Relaxed crystal structures

CoV3O8 (Iba2), relaxed in r2SCAN+U:
{"group": "Iba2", "cell": {"a": 9.84, "b": 14.275, "c": 8.431}, "sites": [["Co", "8c", 0.1732, 0.1568, 0], ["V", "8c", 0.0562, 0.2978, 0.3081], ["V", "8c", 0.1594, 0.1505, 0.6186], ["V", "8c", 0.1679, 0.477, 0.8133], ["O", "8c", 0.0113, 0.1112, 0.5629], ["O", "8c", 0.0177, 0.4201, 0.3166], ["O", "8c", 0.0868, 0.2321, 0.7993], ["O", "8c", 0.146, 0.2635, 0.4711], ["O", "8c", 0.1508, 0.2729, 0.1464], ["O", "8c", 0.2209, 0.4174, 0.6606], ["O", "8c", 0.2245, 0.0807, 0.8019], ["O", "8c", 0.2256, 0.4237, 0.9758]]}

Cs2CoSiO4 (Cmc21), relaxed in r2SCAN+U:
{"group": "Cmc2_1", "cell": {"a": 5.84, "b": 12.488, "c": 8.148}, "sites": [["Cs", "4a", 0, 0.0742, 0], ["Cs", "4a", 0, 0.4068, 0.8536], ["Co", "4a", 0, 0.2069, 0.5788], ["Si", "4a", 0, 0.3025, 0.2929], ["O", "4a", 0, 0.1731, 0.3347], ["O", "4a", 0, 0.3554, 0.479], ["O", "8b", 0.2277, 0.3408, 0.1925]]}

Ca2CoSi2O7 (P-421m), relaxed in r2SCAN+U:
{"group": "P-42_1m", "cell": {"a": 7.832, "c": 5.004}, "sites": [["Ca", "4e", 0.1692, 0.6692, 0.4992], ["Co", "2a", 0, 0, 0], ["Si", "4e", 0.3592, 0.8592, 0.0699], ["O", "2c", 0, 0.5, 0.8149], ["O", "4e", 0.3571, 0.8571, 0.7507], ["O", "8f", 0.0817, 0.1863, 0.7755]]}

CaCoSi2O6 (C2/c), relaxed in r2SCAN+U:
{"group": "C2/c", "cell": {"a": 9.813, "b": 8.951, "c": 5.262, "beta": 105.63}, "sites": [["Ca", "4e", 0, 0.2017, 0.25], ["Co", "4e", 0, 0.5928, 0.25], ["Si", "8f", 0.2129, 0.0927, 0.768], ["O", "8f", 0.1173, 0.4107, 0.1469], ["O", "8f", 0.1388, 0.249, 0.6766], ["O", "8f", 0.1497, 0.0186, 0.004]]}

BaEr2CoO5 (Immm), relaxed in r2SCAN+U:
{"group": "Immm", "cell": {"a": 3.73, "b": 5.725, "c": 11.378}, "sites": [["Ba", "2a", 0, 0, 0], ["Er", "4j", 0.5, 0, 0.2963], ["Co", "2c", 0.5, 0.5, 0], ["O", "2d", 0.5, 0, 0.5], ["O", "8l", 0, 0.2405, 0.3478]]}

Ca3CoMnO6 (C2/c), relaxed in r2SCAN+U:
{"group": "C2/c", "cell": {"a": 8.809, "b": 9.118, "c": 6.32, "beta": 92.64}, "sites": [["Ca", "4e", 0, 0.1107, 0.25], ["Ca", "8f", 0.1829, 0.43, 0.3877], ["Co", "4e", 0, 0.7454, 0.25], ["Mn", "4c", 0.25, 0.25, 0], ["O", "8f", 0.0644, 0.3508, 0.0434], ["O", "8f", 0.1309, 0.0845, 0.9156], ["O", "8f", 0.2333, 0.3142, 0.7137]]}

Ba2CoO4 (Pnma), relaxed in r2SCAN+U:
{"group": "Pnma", "cell": {"a": 7.633, "b": 5.878, "c": 10.494}, "sites": [["Ba", "4c", 0.0111, 0.25, 0.1905], ["Ba", "4c", 0.3514, 0.25, 0.9223], ["Co", "4c", 0.2761, 0.25, 0.5775], ["O", "4c", 0.0089, 0.25, 0.9162], ["O", "4c", 0.1912, 0.25, 0.4166], ["O", "8d", 0.1838, 0.0015, 0.6483]]}
